Relaxed surfaces of AgMnTeO6 (C2)

Miller indices refer to the conventional cell with roughly a = 5.2 Å, b = 8.6 Å, c = 4.8 Å, beta = 96.6°. A slab's termination, or an adsorbate's site, needn't be the most stable one. Unless it was free, the lattice is the bulk crystal's, which may come from another functional.

A (001) slab with H2O added as an adsorbate (8 Ag, 2 H, 8 Mn, 49 O and 8 Te atoms), relaxed in r2SCAN+U with the first 22 atoms held:
75
Lattice="10.0449 0 0 4.749 8.8637 0 0 0 24.0022" pbc="T T F"
Ag 9.903 0.18 6.292
Ag 7.259 4.614 6.289
O 3.831 1.815 7.33
O 8.841 1.88 7.271
O 11.226 6.249 7.329
O 6.192 6.31 7.272
O 1.809 0.163 7.363
O 6.83 0.166 7.362
O 6.378 2.852 7.364
O 11.414 2.855 7.391
O 4.182 4.597 7.363
O 9.206 4.596 7.364
O 8.763 7.287 7.391
O 13.774 7.282 7.364
Mn 2.354 1.65 8.395
Mn 7.355 1.624 8.386
Te 4.762 3.102 8.365
Te 9.83 3.116 8.39
Mn 4.706 6.054 8.388
Mn 9.75 6.083 8.395
Te 7.18 7.547 8.391
Te 12.157 7.536 8.364
O 8.128 0.201 9.445
O 8.231 2.95 9.412
O 5.469 4.629 9.448
O 5.583 7.383 9.414
O 3.086 0.205 9.477
O 10.717 1.74 9.474
O 5.72 1.768 9.467
O 3.2 2.943 9.456
O 10.484 4.635 9.478
O 8.073 6.175 9.469
O 13.114 6.2 9.468
O 10.598 7.378 9.458
Ag 4.702 0.47 10.741
Ag 12.096 4.904 10.745
Ag 9.713 0.475 10.757
Ag 7.071 4.902 10.762
O 1.29 0.766 12.031
O 6.306 0.759 12.02
O 3.64 5.192 12.041
O 8.454 8.045 12.043
O 13.481 8.041 12.037
O 3.526 2.427 12.09
O 8.539 2.434 12.057
O 6.07 3.613 12.059
O 11.104 3.642 12.062
O 8.703 5.207 12.055
O 5.9 6.839 12.06
O 10.935 6.849 12.103
Mn 1.944 2.278 13.112
Mn 7.009 2.278 13.119
Te 9.418 3.737 13.15
Te 4.425 3.752 13.118
Mn 4.359 6.711 13.127
Mn 9.357 6.714 13.12
Te 6.776 8.161 13.12
Te 11.832 8.194 13.116
O 2.585 0.836 14.112
O 7.616 0.843 14.117
O 10.462 2.511 14.144
O 4.942 5.263 14.135
O 5.426 2.472 14.152
O 2.874 3.46 14.24
O 7.847 3.509 14.189
O 9.964 5.278 14.162
O 7.812 6.943 14.158
O 12.838 6.946 14.155
O 5.219 7.94 14.185
O 10.26 7.942 14.214
Ag 11.944 5.211 15.218
Ag 4.582 0.898 15.32
H 8.154 7.548 15.801
O 8.347 8.16 16.552
H 7.475 8.453 16.84

A (001) slab with NH3 added as an adsorbate (8 Ag, 3 H, 8 Mn, 1 N, 48 O and 8 Te atoms), relaxed in r2SCAN+U with the first 22 atoms held:
76
Lattice="10.0449 0 0 4.749 8.8637 0 0 0 24.0022" pbc="T T F"
Ag 9.903 0.18 6.292
Ag 7.259 4.614 6.289
O 3.831 1.815 7.33
O 8.841 1.88 7.271
O 11.226 6.249 7.329
O 6.192 6.31 7.272
O 1.809 0.163 7.363
O 6.83 0.166 7.362
O 6.378 2.852 7.364
O 11.414 2.855 7.391
O 4.182 4.597 7.363
O 9.206 4.596 7.364
O 8.763 7.287 7.391
O 13.774 7.282 7.364
Mn 2.354 1.65 8.395
Mn 7.355 1.624 8.386
Te 4.762 3.102 8.365
Te 9.83 3.116 8.39
Mn 4.706 6.054 8.388
Mn 9.75 6.083 8.395
Te 7.18 7.547 8.391
Te 12.157 7.536 8.364
O 8.13 0.201 9.446
O 8.231 2.95 9.413
O 5.468 4.625 9.446
O 5.583 7.384 9.414
O 3.087 0.207 9.477
O 10.716 1.737 9.474
O 5.721 1.766 9.467
O 3.198 2.943 9.456
O 10.485 4.633 9.479
O 8.082 6.185 9.471
O 13.115 6.201 9.47
O 10.601 7.378 9.46
Ag 4.707 0.464 10.738
Ag 12.098 4.899 10.745
Ag 9.717 0.469 10.757
Ag 7.079 4.898 10.763
O 1.296 0.758 12.035
O 6.318 0.752 12.017
O 3.637 5.184 12.05
O 8.463 8.035 12.039
O 13.486 8.038 12.044
O 3.531 2.417 12.091
O 8.553 2.425 12.062
O 6.076 3.599 12.062
O 11.117 3.636 12.077
O 8.732 5.197 12.055
O 5.896 6.831 12.055
O 10.95 6.833 12.115
Mn 1.953 2.264 13.119
Mn 7.021 2.268 13.115
Te 4.434 3.744 13.111
Mn 4.362 6.707 13.13
Mn 9.363 6.704 13.124
Te 6.785 8.146 13.115
Te 11.834 8.189 13.122
Te 9.428 3.732 13.156
O 2.595 0.819 14.115
O 7.619 0.839 14.125
O 5.427 2.456 14.146
O 4.945 5.251 14.137
O 7.814 6.923 14.144
O 10.472 2.507 14.155
O 7.852 3.499 14.19
O 9.957 5.272 14.186
O 12.849 6.953 14.17
O 5.231 7.928 14.187
O 10.26 7.946 14.213
O 2.897 3.428 14.253
Ag 11.962 5.19 15.163
Ag 4.579 0.956 15.346
H 8.196 7.6 15.936
N 8.436 8.318 16.631
H 7.577 8.616 17.078
H 9.04 7.903 17.33

A (001) slab with NH3 added as an adsorbate (8 Ag, 3 H, 8 Mn, 1 N, 48 O and 8 Te atoms, net moment 2 μB), relaxed in r2SCAN+U with the first 22 atoms held:
76
Lattice="10.0449 0 0 4.749 8.8637 0 0 0 24.0022" pbc="T T F"
Ag 9.903 0.18 6.292
Ag 7.259 4.614 6.289
O 3.831 1.815 7.33
O 8.841 1.88 7.271
O 11.226 6.249 7.329
O 6.192 6.31 7.272
O 1.809 0.163 7.363
O 6.83 0.166 7.362
O 6.378 2.852 7.364
O 11.414 2.855 7.391
O 4.182 4.597 7.363
O 9.206 4.596 7.364
O 8.763 7.287 7.391
O 13.774 7.282 7.364
Mn 2.354 1.65 8.395
Mn 7.355 1.624 8.386
Te 4.762 3.102 8.365
Te 9.83 3.116 8.39
Mn 4.706 6.054 8.388
Mn 9.75 6.083 8.395
Te 7.18 7.547 8.391
Te 12.157 7.536 8.364
O 8.241 2.943 9.432
O 5.584 7.372 9.426
O 3.037 0.2 9.477
O 8.127 0.197 9.463
O 10.716 1.733 9.488
O 5.746 1.796 9.459
O 3.201 2.933 9.467
O 5.423 4.625 9.453
O 10.474 4.626 9.479
O 8.099 6.2 9.469
O 13.134 6.222 9.469
O 10.609 7.371 9.474
Ag 4.732 0.424 10.738
Ag 7.094 4.854 10.75
Ag 12.144 4.872 10.718
Ag 9.747 0.415 10.76
O 1.309 0.663 12.109
O 11.16 3.54 12.066
O 3.692 5.123 12.104
O 13.549 7.988 12.131
O 6.388 0.743 12.156
O 3.533 2.277 12.156
O 8.53 2.45 12.234
O 6.078 3.534 12.167
O 8.751 5.186 12.183
O 5.966 6.71 12.162
O 10.994 6.842 12.195
O 8.491 7.991 12.192
Te 4.409 3.648 13.132
Te 9.575 3.735 13.131
Mn 1.95 2.161 13.173
Mn 6.956 2.18 13.21
Mn 4.402 6.622 13.19
Mn 9.436 6.687 13.22
Te 6.822 8.066 13.198
Te 11.919 8.159 13.23
O 2.543 0.749 14.237
O 10.455 2.467 14.213
O 4.935 5.13 14.241
O 12.912 6.888 14.25
O 7.652 0.814 14.264
O 5.44 2.457 14.276
O 2.871 3.375 14.27
O 10.024 5.206 14.277
O 7.899 6.896 14.309
O 5.281 7.807 14.278
O 7.903 3.488 14.428
O 10.367 7.861 14.351
H 6.279 4.613 14.915
H 7.69 5.497 14.865
N 7.315 4.527 15.158
Ag 4.506 0.679 15.285
Ag 12.044 5.143 15.297
H 7.469 4.331 16.145

A (001) slab with NH3 added as an adsorbate (8 Ag, 3 H, 8 Mn, 1 N, 48 O and 8 Te atoms), relaxed in r2SCAN+U with the first 22 atoms held:
76
Lattice="10.0449 0 0 4.749 8.8637 0 0 0 24.0022" pbc="T T F"
Ag 9.903 0.18 6.292
Ag 7.259 4.614 6.289
O 3.831 1.815 7.33
O 8.841 1.88 7.271
O 11.226 6.249 7.329
O 6.192 6.31 7.272
O 1.809 0.163 7.363
O 6.83 0.166 7.362
O 6.378 2.852 7.364
O 11.414 2.855 7.391
O 4.182 4.597 7.363
O 9.206 4.596 7.364
O 8.763 7.287 7.391
O 13.774 7.282 7.364
Mn 2.354 1.65 8.395
Mn 7.355 1.624 8.386
Te 4.762 3.102 8.365
Te 9.83 3.116 8.39
Mn 4.706 6.054 8.388
Mn 9.75 6.083 8.395
Te 7.18 7.547 8.391
Te 12.157 7.536 8.364
O 8.129 0.201 9.446
O 8.231 2.95 9.413
O 5.46 4.627 9.449
O 5.583 7.384 9.414
O 3.087 0.206 9.478
O 10.716 1.74 9.476
O 5.72 1.767 9.467
O 3.199 2.941 9.457
O 10.484 4.634 9.48
O 8.078 6.179 9.467
O 13.114 6.2 9.469
O 10.6 7.377 9.461
Ag 4.705 0.467 10.74
Ag 12.096 4.902 10.746
Ag 9.714 0.473 10.758
Ag 7.076 4.901 10.762
O 1.289 0.764 12.036
O 6.311 0.757 12.024
O 8.459 8.045 12.045
O 13.482 8.037 12.042
O 3.525 2.419 12.093
O 8.545 2.439 12.063
O 6.068 3.602 12.065
O 11.111 3.646 12.078
O 3.633 5.187 12.051
O 8.718 5.212 12.065
O 5.895 6.835 12.058
O 10.942 6.844 12.121
Mn 1.944 2.271 13.119
Mn 7.015 2.275 13.119
Te 4.428 3.744 13.115
Mn 4.36 6.708 13.131
Mn 9.356 6.715 13.132
Te 6.778 8.153 13.118
Te 11.837 8.196 13.124
Te 9.421 3.742 13.159
O 2.585 0.826 14.116
O 7.626 0.844 14.122
O 4.942 5.253 14.138
O 5.43 2.461 14.156
O 10.465 2.515 14.155
O 7.847 3.507 14.194
O 9.952 5.281 14.19
O 7.808 6.935 14.15
O 12.846 6.955 14.17
O 5.223 7.933 14.187
O 10.263 7.952 14.228
O 2.89 3.436 14.253
Ag 11.957 5.195 15.173
Ag 4.591 0.934 15.331
H 8.181 7.603 15.96
N 8.402 8.342 16.636
H 7.526 8.678 17.019
H 8.96 7.955 17.385

A (001) slab (8 Ag, 8 Mn, 48 O and 8 Te atoms), relaxed in r2SCAN+U with the first 22 atoms held:
72
Lattice="10.0449 0 0 4.749 8.8637 0 0 0 24.0022" pbc="T T F"
Ag 9.903 0.18 6.292
Ag 7.259 4.614 6.289
O 3.831 1.815 7.33
O 8.841 1.88 7.271
O 11.226 6.249 7.329
O 6.192 6.31 7.272
O 1.809 0.163 7.363
O 6.83 0.166 7.362
O 6.378 2.852 7.364
O 11.414 2.855 7.391
O 4.182 4.597 7.363
O 9.206 4.596 7.364
O 8.763 7.287 7.391
O 13.774 7.282 7.364
Mn 2.354 1.65 8.395
Mn 7.355 1.624 8.386
Te 4.762 3.102 8.365
Te 9.83 3.116 8.39
Mn 4.706 6.054 8.388
Mn 9.75 6.083 8.395
Te 7.18 7.547 8.391
Te 12.157 7.536 8.364
O 8.129 0.202 9.445
O 8.231 2.952 9.41
O 5.48 4.633 9.448
O 5.581 7.383 9.412
O 3.085 0.203 9.478
O 10.717 1.74 9.475
O 5.719 1.768 9.467
O 3.201 2.945 9.456
O 10.483 4.636 9.477
O 8.069 6.173 9.477
O 13.114 6.2 9.466
O 10.597 7.378 9.456
Ag 4.695 0.474 10.741
Ag 12.092 4.906 10.742
Ag 9.713 0.48 10.76
Ag 7.066 4.912 10.76
O 1.296 0.772 12.034
O 6.283 0.766 12.025
O 8.537 2.427 12.048
O 6.072 3.624 12.029
O 3.634 5.197 12.026
O 8.694 5.205 12.034
O 5.89 6.858 12.048
O 13.468 8.055 12.027
O 3.527 2.429 12.094
O 11.103 3.64 12.054
O 10.923 6.861 12.094
O 8.454 8.07 12.053
Mn 1.942 2.284 13.116
Mn 6.998 2.292 13.112
Te 9.414 3.731 13.135
Te 4.422 3.766 13.112
Mn 4.35 6.724 13.111
Mn 9.339 6.716 13.117
Te 6.765 8.163 13.135
Te 11.82 8.197 13.111
O 2.562 0.841 14.137
O 7.59 0.85 14.114
O 5.432 2.514 14.139
O 10.457 2.514 14.137
O 4.941 5.282 14.115
O 9.959 5.273 14.137
O 7.809 6.947 14.139
O 12.829 6.946 14.139
O 2.868 3.478 14.232
O 7.843 3.517 14.174
O 5.194 7.949 14.174
O 10.266 7.909 14.232
Ag 4.532 0.788 15.208
Ag 11.929 5.222 15.21
